Relaxed structures from a DFT study of MoH2Cp2 adsorbed on Mo(110) precovered with 4.6 NH per nm²

They can include metastable forms and reference structures, such as a clean host or a free molecule. Learned potentials proposed many of the starting structures, and made any amorphous part.

A slab (C10H20Mo101N8), relaxed in rev-vdW-DF2 with the first 50 atoms held:
139
Lattice="13.6343 0 0 -4.5448 12.8545 0 0 0 25" pbc="T T F"
Mo 0 0 6
Mo 2.727 0 6
Mo 5.454 0 6
Mo 8.181 0 6
Mo 10.907 0 6
Mo -0.909 2.571 6
Mo 1.818 2.571 6
Mo 4.545 2.571 6
Mo 7.272 2.571 6
Mo 9.998 2.571 6
Mo -1.818 5.142 6
Mo 0.909 5.142 6
Mo 3.636 5.142 6
Mo 6.363 5.142 6
Mo 9.089 5.142 6
Mo -2.727 7.713 6
Mo 0 7.713 6
Mo 2.727 7.713 6
Mo 5.454 7.713 6
Mo 8.181 7.713 6
Mo -3.636 10.284 6
Mo -0.909 10.284 6
Mo 1.818 10.284 6
Mo 4.545 10.284 6
Mo 7.272 10.284 6
Mo 0.909 1.286 8.226
Mo 3.636 1.286 8.226
Mo 6.363 1.286 8.226
Mo 9.089 1.286 8.226
Mo 11.816 1.286 8.226
Mo 0 3.856 8.226
Mo 2.727 3.856 8.226
Mo 5.454 3.856 8.226
Mo 8.181 3.856 8.226
Mo 10.907 3.856 8.226
Mo -0.909 6.427 8.226
Mo 1.818 6.427 8.226
Mo 4.545 6.427 8.226
Mo 7.272 6.427 8.226
Mo 9.999 6.427 8.226
Mo -1.818 8.998 8.226
Mo 0.909 8.998 8.226
Mo 3.636 8.998 8.226
Mo 6.363 8.998 8.226
Mo 9.089 8.998 8.226
Mo -2.727 11.569 8.226
Mo 0 11.569 8.226
Mo 2.727 11.569 8.226
Mo 5.454 11.569 8.226
Mo 8.181 11.569 8.226
Mo 10.924 0 10.445
Mo 1.833 2.572 10.449
Mo 9.977 2.581 10.439
Mo 12.704 2.553 10.433
Mo 0.894 5.145 10.442
Mo 6.398 5.118 10.449
Mo -1.8 5.159 10.402
Mo 2.749 7.716 10.372
Mo 4.561 10.27 10.432
Mo 7.287 10.261 10.429
Mo 3.612 12.831 10.412
Mo 13.625 0.005 10.476
Mo 4.563 2.557 10.522
Mo 7.285 2.596 10.471
Mo 3.659 5.134 10.483
Mo 9.116 5.163 10.455
Mo 0.005 7.717 10.495
Mo 5.484 7.678 10.464
Mo 8.172 7.716 10.487
Mo 10.911 7.697 10.473
Mo -3.631 10.279 10.45
Mo -0.925 10.275 10.479
Mo 1.815 10.294 10.452
Mo -1.806 12.839 10.457
Mo 0.925 12.839 10.459
Mo 3.631 8.942 12.544
Mo 9.1 1.139 12.584
Mo 11.748 1.368 12.63
Mo -0.032 3.809 12.601
Mo 10.963 3.946 12.599
Mo 1.947 6.427 12.596
Mo 4.601 6.396 12.606
Mo 10.009 6.436 12.607
Mo 0.997 8.9 12.6
Mo 5.444 11.527 12.557
Mo -2.686 11.615 12.62
Mo 8.233 11.572 12.635
Mo 6.473 1.136 12.71
Mo 0.883 1.28 12.664
Mo 3.542 1.329 12.672
Mo 8.194 3.745 12.709
Mo 5.423 3.785 12.74
Mo 2.64 3.901 12.656
Mo 7.29 6.303 12.668
Mo -0.861 6.401 12.727
Mo 6.385 9.009 12.736
Mo 9.148 9.044 12.671
Mo -1.788 9.067 12.719
Mo 0.061 11.629 12.722
Mo 2.841 11.464 12.805
N 9.961 2.587 13.807
N 0.804 5.237 13.847
N 13.082 0.362 13.896
N 3.927 2.938 13.941
N -0.446 8.05 13.917
N -1.403 10.743 13.947
N 6.786 2.835 13.967
N 1.481 12.42 14.069
H 6.549 6.705 14.391
H 8.535 9.536 14.424
C 4.597 8.704 14.625
C 5.943 10.653 14.621
C 3.667 9.88 14.663
C 4.508 11.108 14.656
H 9.993 2.553 14.833
Mo 7.984 7.811 14.799
H 13.165 0.319 14.918
H 0.849 5.198 14.871
H -0.27 8.041 14.93
C 5.994 9.181 14.864
H 6.822 2.771 14.992
H 3.988 2.851 14.962
H 10.578 6.006 15.043
H -1.4 10.732 14.974
H 4.293 7.77 15.115
H 6.702 11.268 15.117
H 1.446 12.46 15.096
H 2.787 9.828 15.312
H 4.258 11.936 15.328
C 9.819 6.531 15.634
H 6.459 8.861 15.838
H 8.232 4.975 15.883
H -2.91 8.555 15.911
C 8.601 5.971 16.115
C 9.918 7.861 16.132
C 7.948 6.947 16.931
C 8.77 8.126 16.941
H 7.016 6.806 17.472
H 8.573 9.044 17.489

A slab (C10H20Mo101N8), relaxed in rev-vdW-DF2 with the first 50 atoms held:
139
Lattice="13.6343 0 0 -4.5448 12.8545 0 0 0 25" pbc="T T F"
Mo 0 0 6
Mo 2.727 0 6
Mo 5.454 0 6
Mo 8.181 0 6
Mo 10.907 0 6
Mo -0.909 2.571 6
Mo 1.818 2.571 6
Mo 4.545 2.571 6
Mo 7.272 2.571 6
Mo 9.998 2.571 6
Mo -1.818 5.142 6
Mo 0.909 5.142 6
Mo 3.636 5.142 6
Mo 6.363 5.142 6
Mo 9.089 5.142 6
Mo -2.727 7.713 6
Mo 0 7.713 6
Mo 2.727 7.713 6
Mo 5.454 7.713 6
Mo 8.181 7.713 6
Mo -3.636 10.284 6
Mo -0.909 10.284 6
Mo 1.818 10.284 6
Mo 4.545 10.284 6
Mo 7.272 10.284 6
Mo 0.909 1.286 8.226
Mo 3.636 1.286 8.226
Mo 6.363 1.286 8.226
Mo 9.089 1.286 8.226
Mo 11.816 1.286 8.226
Mo 0 3.856 8.226
Mo 2.727 3.856 8.226
Mo 5.454 3.856 8.226
Mo 8.181 3.856 8.226
Mo 10.907 3.856 8.226
Mo -0.909 6.427 8.226
Mo 1.818 6.427 8.226
Mo 4.545 6.427 8.226
Mo 7.272 6.427 8.226
Mo 9.999 6.427 8.226
Mo -1.818 8.998 8.226
Mo 0.909 8.998 8.226
Mo 3.636 8.998 8.226
Mo 6.363 8.998 8.226
Mo 9.089 8.998 8.226
Mo -2.727 11.569 8.226
Mo 0 11.569 8.226
Mo 2.727 11.569 8.226
Mo 5.454 11.569 8.226
Mo 8.181 11.569 8.226
Mo 1.806 2.54 10.401
Mo 9.964 2.576 10.425
Mo 3.679 5.127 10.449
Mo -1.829 5.177 10.398
Mo 6.373 5.153 10.434
Mo 2.735 7.684 10.439
Mo 5.493 7.723 10.422
Mo 4.555 10.279 10.419
Mo 7.291 10.281 10.436
Mo 9.987 10.269 10.406
Mo 3.602 12.838 10.412
Mo 2.722 0.001 10.454
Mo 5.452 0.009 10.502
Mo 10.913 0.023 10.452
Mo 13.617 -0.001 10.509
Mo 4.571 2.588 10.465
Mo 7.258 2.599 10.472
Mo 12.704 2.586 10.483
Mo 0.91 5.131 10.473
Mo 9.081 5.155 10.489
Mo 0.005 7.716 10.503
Mo 8.177 7.722 10.482
Mo 10.886 7.718 10.469
Mo -0.914 10.276 10.466
Mo 1.797 10.305 10.47
Mo 3.643 8.953 12.54
Mo 9.006 1.213 12.583
Mo 2.551 3.761 12.61
Mo 8.19 3.803 12.617
Mo -0.05 3.859 12.575
Mo 10.945 4.028 12.62
Mo 1.921 6.326 12.634
Mo -0.907 6.451 12.647
Mo 4.63 6.454 12.625
Mo -2.689 11.602 12.594
Mo 5.435 11.561 12.554
Mo 8.23 11.652 12.646
Mo 6.323 1.164 12.743
Mo 3.543 1.353 12.688
Mo 11.673 1.414 12.66
Mo 5.371 3.804 12.716
Mo 7.267 6.334 12.66
Mo 10.023 6.503 12.659
Mo 0.932 8.895 12.699
Mo 6.387 9.031 12.681
Mo 9.143 9.097 12.687
Mo -1.836 9.172 12.668
Mo 0.845 1.308 12.768
Mo 2.857 11.464 12.762
Mo 0.045 11.551 12.775
N 9.949 2.625 13.784
N 3.658 5.043 13.809
N 12.954 0.436 13.945
N 0.564 7.2 13.906
N 2.277 0.269 13.96
N 5.002 2.187 13.976
N -0.344 9.873 13.991
N 1.519 12.357 14.029
H 6.502 6.739 14.37
H 8.46 9.587 14.414
C 5.869 10.665 14.617
C 4.442 11.131 14.649
C 4.493 8.73 14.668
C 3.593 9.912 14.676
H 9.938 2.624 14.811
H 3.63 5.042 14.836
Mo 7.923 7.855 14.796
C 5.907 9.189 14.829
H 0.455 7.269 14.926
H 2.305 0.186 14.983
H 13.001 0.36 14.968
H 4.929 2.215 14.999
H 10.601 6.16 15.006
H -0.35 9.854 15.018
H 6.631 11.267 15.125
H 1.479 12.401 15.055
H 4.177 7.818 15.186
H 2.679 9.887 15.277
H 4.198 11.978 15.297
C 9.794 6.629 15.588
H 8.278 4.989 15.756
H 6.407 8.864 15.792
C 8.598 5.991 16.032
H -3.028 8.675 15.976
C 9.831 7.935 16.157
C 7.896 6.897 16.887
C 8.667 8.108 16.965
H 6.966 6.691 17.41
H 8.424 8.988 17.555

A slab (C10H20Mo101N8), relaxed in rev-vdW-DF2 with the first 50 atoms held:
139
Lattice="13.6343 0 0 -4.5448 12.8545 0 0 0 25" pbc="T T F"
Mo 0 0 6
Mo 2.727 0 6
Mo 5.454 0 6
Mo 8.181 0 6
Mo 10.907 0 6
Mo -0.909 2.571 6
Mo 1.818 2.571 6
Mo 4.545 2.571 6
Mo 7.272 2.571 6
Mo 9.998 2.571 6
Mo -1.818 5.142 6
Mo 0.909 5.142 6
Mo 3.636 5.142 6
Mo 6.363 5.142 6
Mo 9.089 5.142 6
Mo -2.727 7.713 6
Mo 0 7.713 6
Mo 2.727 7.713 6
Mo 5.454 7.713 6
Mo 8.181 7.713 6
Mo -3.636 10.284 6
Mo -0.909 10.284 6
Mo 1.818 10.284 6
Mo 4.545 10.284 6
Mo 7.272 10.284 6
Mo 0.909 1.286 8.226
Mo 3.636 1.286 8.226
Mo 6.363 1.286 8.226
Mo 9.089 1.286 8.226
Mo 11.816 1.286 8.226
Mo 0 3.856 8.226
Mo 2.727 3.856 8.226
Mo 5.454 3.856 8.226
Mo 8.181 3.856 8.226
Mo 10.907 3.856 8.226
Mo -0.909 6.427 8.226
Mo 1.818 6.427 8.226
Mo 4.545 6.427 8.226
Mo 7.272 6.427 8.226
Mo 9.999 6.427 8.226
Mo -1.818 8.998 8.226
Mo 0.909 8.998 8.226
Mo 3.636 8.998 8.226
Mo 6.363 8.998 8.226
Mo 9.089 8.998 8.226
Mo -2.727 11.569 8.226
Mo 0 11.569 8.226
Mo 2.727 11.569 8.226
Mo 5.454 11.569 8.226
Mo 8.181 11.569 8.226
Mo 0.921 5.151 10.415
Mo 3.636 5.184 10.404
Mo 6.346 5.161 10.441
Mo -2.707 7.686 10.39
Mo 1.801 10.302 10.449
Mo 4.532 10.269 10.427
Mo 3.631 12.831 10.432
Mo 9.069 12.835 10.4
Mo 5.433 0.036 10.455
Mo -0.886 2.595 10.464
Mo 1.824 2.578 10.456
Mo 4.538 2.588 10.485
Mo 7.278 2.561 10.465
Mo 10.006 2.556 10.521
Mo -1.796 5.135 10.478
Mo 9.1 5.139 10.48
Mo -0.004 7.704 10.483
Mo 2.713 7.746 10.466
Mo 5.426 7.73 10.457
Mo 8.169 7.722 10.47
Mo -0.89 10.277 10.466
Mo 7.254 10.297 10.467
Mo 10 10.271 10.474
Mo -1.833 12.837 10.451
Mo 6.355 12.839 10.458
Mo 0.912 1.105 12.587
Mo 6.41 1.293 12.61
Mo 5.408 3.899 12.634
Mo 2.718 3.997 12.607
Mo -0.966 6.402 12.588
Mo 7.229 6.451 12.615
Mo -1.894 8.949 12.642
Mo 9.148 8.931 12.593
Mo 3.533 9.065 12.628
Mo -2.689 11.546 12.619
Mo 5.357 11.611 12.624
Mo 2.71 11.651 12.573
Mo 11.927 1.222 12.682
Mo 9.062 1.348 12.702
Mo 3.608 1.356 12.695
Mo 0.047 3.74 12.688
Mo 10.956 3.804 12.74
Mo 8.159 3.924 12.705
Mo 1.795 6.382 12.67
Mo 9.987 6.388 12.659
Mo 4.537 6.461 12.706
Mo 6.293 9.061 12.697
Mo 8.155 11.515 12.703
Mo -0.005 11.652 12.663
Mo 0.86 9.033 12.756
N 1.852 2.528 13.794
N 5.092 2.246 13.896
N 8.552 5.604 13.93
N 5.98 7.389 13.936
N 7.855 9.832 13.913
N 6.703 12.543 13.924
N 9.452 2.936 13.955
N 12.294 2.856 13.981
H 0.742 11.199 14.396
H -1.617 8.691 14.509
C 2.972 7.412 14.606
C 2.369 8.8 14.63
C 0.639 7.161 14.669
H 1.813 2.532 14.822
C 1.89 6.445 14.835
Mo -0.815 10.289 14.808
H 5.067 2.337 14.918
C 0.892 8.623 14.863
H 7.768 9.842 14.936
H 6.647 12.529 14.949
H 12.325 2.805 15.006
H 9.562 2.897 14.975
H 8.599 5.53 14.952
H -0.315 6.73 15.013
H 6.021 7.382 14.962
H -3.399 12.069 15.035
H 3.922 7.226 15.118
H 2.848 9.6 15.21
H 2.013 5.527 15.411
C -2.605 11.606 15.632
H 3.531 0.33 15.663
H 0.52 9.057 15.836
C -1.361 12.208 15.991
H 10.153 9.615 16.154
C -2.676 10.336 16.272
C -0.664 11.309 16.864
C -1.49 10.15 17.037
H 0.296 11.492 17.34
H -1.257 9.278 17.645

A slab (C10H20Mo101N8), relaxed in rev-vdW-DF2 with the first 50 atoms held:
139
Lattice="13.6343 0 0 -4.5448 12.8545 0 0 0 25" pbc="T T F"
Mo 0 0 6
Mo 2.727 0 6
Mo 5.454 0 6
Mo 8.181 0 6
Mo 10.907 0 6
Mo -0.909 2.571 6
Mo 1.818 2.571 6
Mo 4.545 2.571 6
Mo 7.272 2.571 6
Mo 9.998 2.571 6
Mo -1.818 5.142 6
Mo 0.909 5.142 6
Mo 3.636 5.142 6
Mo 6.363 5.142 6
Mo 9.089 5.142 6
Mo -2.727 7.713 6
Mo 0 7.713 6
Mo 2.727 7.713 6
Mo 5.454 7.713 6
Mo 8.181 7.713 6
Mo -3.636 10.284 6
Mo -0.909 10.284 6
Mo 1.818 10.284 6
Mo 4.545 10.284 6
Mo 7.272 10.284 6
Mo 0.909 1.286 8.226
Mo 3.636 1.286 8.226
Mo 6.363 1.286 8.226
Mo 9.089 1.286 8.226
Mo 11.816 1.286 8.226
Mo 0 3.856 8.226
Mo 2.727 3.856 8.226
Mo 5.454 3.856 8.226
Mo 8.181 3.856 8.226
Mo 10.907 3.856 8.226
Mo -0.909 6.427 8.226
Mo 1.818 6.427 8.226
Mo 4.545 6.427 8.226
Mo 7.272 6.427 8.226
Mo 9.999 6.427 8.226
Mo -1.818 8.998 8.226
Mo 0.909 8.998 8.226
Mo 3.636 8.998 8.226
Mo 6.363 8.998 8.226
Mo 9.089 8.998 8.226
Mo -2.727 11.569 8.226
Mo 0 11.569 8.226
Mo 2.727 11.569 8.226
Mo 5.454 11.569 8.226
Mo 8.181 11.569 8.226
Mo 10.924 0 10.445
Mo 1.832 2.572 10.449
Mo 9.977 2.581 10.438
Mo 12.704 2.553 10.433
Mo 0.894 5.145 10.443
Mo 6.397 5.117 10.447
Mo -1.8 5.159 10.402
Mo 2.748 7.715 10.372
Mo 4.562 10.27 10.432
Mo 7.287 10.262 10.428
Mo 3.612 12.831 10.413
Mo 13.625 0.004 10.476
Mo 4.562 2.556 10.521
Mo 7.285 2.595 10.471
Mo 3.658 5.133 10.483
Mo 9.116 5.162 10.454
Mo 0.004 7.717 10.495
Mo 5.484 7.678 10.465
Mo 8.173 7.716 10.487
Mo 10.911 7.696 10.475
Mo -3.631 10.277 10.452
Mo -0.926 10.275 10.479
Mo 1.815 10.294 10.452
Mo -1.807 12.838 10.458
Mo 0.924 12.838 10.459
Mo 3.63 8.94 12.545
Mo 9.1 1.137 12.584
Mo 11.747 1.368 12.63
Mo -0.032 3.809 12.601
Mo 10.962 3.947 12.599
Mo 1.948 6.426 12.596
Mo 4.601 6.397 12.61
Mo 10.009 6.436 12.607
Mo 0.996 8.899 12.6
Mo 5.443 11.526 12.558
Mo -2.687 11.614 12.621
Mo 8.233 11.572 12.633
Mo 6.472 1.134 12.71
Mo 0.883 1.28 12.664
Mo 3.541 1.328 12.672
Mo 8.194 3.741 12.706
Mo 5.422 3.784 12.738
Mo 2.639 3.9 12.656
Mo 7.286 6.298 12.662
Mo -0.861 6.4 12.728
Mo 6.389 9.014 12.736
Mo 9.144 9.04 12.676
Mo -1.791 9.065 12.721
Mo 0.06 11.628 12.722
Mo 2.841 11.464 12.805
N 9.96 2.587 13.806
N 0.805 5.237 13.847
N 13.082 0.36 13.894
N 3.927 2.937 13.941
N -0.446 8.05 13.917
N -1.404 10.742 13.947
N 6.785 2.834 13.966
N 1.48 12.419 14.069
H 6.497 6.702 14.361
H 8.553 9.486 14.45
C 4.581 8.699 14.631
C 5.939 10.639 14.618
C 3.659 9.879 14.665
C 4.506 11.103 14.655
H 9.993 2.553 14.832
Mo 7.957 7.774 14.798
H 13.166 0.316 14.916
H 0.85 5.197 14.871
H -0.271 8.042 14.93
C 5.981 9.166 14.864
H 6.818 2.768 14.991
H 3.988 2.851 14.962
H -1.402 10.727 14.974
H 10.607 6.056 15.056
H 4.271 7.768 15.123
H 6.702 11.249 15.115
H 1.445 12.459 15.095
H 2.776 9.835 15.31
H 4.263 11.931 15.329
C 9.803 6.518 15.64
H 8.263 4.897 15.726
H 6.449 8.85 15.837
C 8.582 5.892 16.027
H -3.01 8.549 16.083
C 9.836 7.814 16.226
C 7.861 6.796 16.872
C 8.648 7.992 16.995
H 6.913 6.594 17.362
H 8.396 8.869 17.586
